Relaxed crystal structures

CuNb2O6 (P21/c), relaxed in HSE06:
{"group": "P2_1/c", "cell": {"a": 4.993, "b": 14.278, "c": 5.807, "beta": 92.43}, "sites": [["Cu", "4e", 0.2524, 0.0035, 0.1523], ["Nb", "4e", 0.2302, 0.6593, 0.2128], ["Nb", "4e", 0.2779, 0.1633, 0.6448], ["O", "4e", 0.0429, 0.6012, 0.941], ["O", "4e", 0.0741, 0.5779, 0.4099], ["O", "4e", 0.1041, 0.2463, 0.3369], ["O", "4e", 0.3952, 0.745, 0.9165], ["O", "4e", 0.4441, 0.0798, 0.8315], ["O", "4e", 0.4438, 0.0989, 0.3514]]}

SrLaMnNbO6 (Pc), relaxed in HSE06:
{"group": "Pc", "cell": {"a": 5.659, "b": 5.786, "c": 9.829, "beta": 125.11}, "sites": [["Sr", "2a", 0, 0.2133, 0], ["La", "2a", 0.4783, 0.2999, 0.4972], ["Mn", "2a", 0.2407, 0.245, 0.7497], ["Nb", "2a", 0.7423, 0.2458, 0.2504], ["O", "2a", 0.0759, 0.0574, 0.2985], ["O", "2a", 0.4318, 0.4506, 0.2136], ["O", "2a", 0.5098, 0.0383, 0.7019], ["O", "2a", 0.5801, 0.2802, 0.0132], ["O", "2a", 0.885, 0.2242, 0.4894], ["O", "2a", 0.9946, 0.4815, 0.7984]]}

Ni2NbBO6 (Pnma), relaxed in HSE06:
{"group": "Pnma", "cell": {"a": 10.058, "b": 8.635, "c": 4.486}, "sites": [["Ni", "8d", 0.1356, 0.0699, 0.0191], ["Nb", "4c", 0.419, 0.25, 0.0274], ["B", "4c", 0.2262, 0.25, 0.5914], ["O", "4c", 0.0847, 0.25, 0.7143], ["O", "4c", 0.228, 0.25, 0.2713], ["O", "8d", 0.039, 0.5847, 0.7587], ["O", "8d", 0.2076, 0.6164, 0.2405]]}

MnTaNbO6 (P21212), relaxed in HSE06:
{"group": "P2_12_12", "cell": {"a": 5.078, "b": 14.456, "c": 5.788}, "sites": [["Mn", "2a", 0, 0, 0.0685], ["Mn", "2b", 0, 0.5, 0.5841], ["Ta", "4c", 0.0127, 0.3365, 0.0761], ["Nb", "4c", 0.013, 0.1615, 0.5684], ["O", "4c", 0.1539, 0.4178, 0.8725], ["O", "4c", 0.1524, 0.0823, 0.3667], ["O", "4c", 0.1577, 0.7435, 0.3788], ["O", "4c", 0.1634, 0.7549, 0.8797], ["O", "4c", 0.1919, 0.3998, 0.3522], ["O", "4c", 0.1903, 0.0999, 0.8458]]}
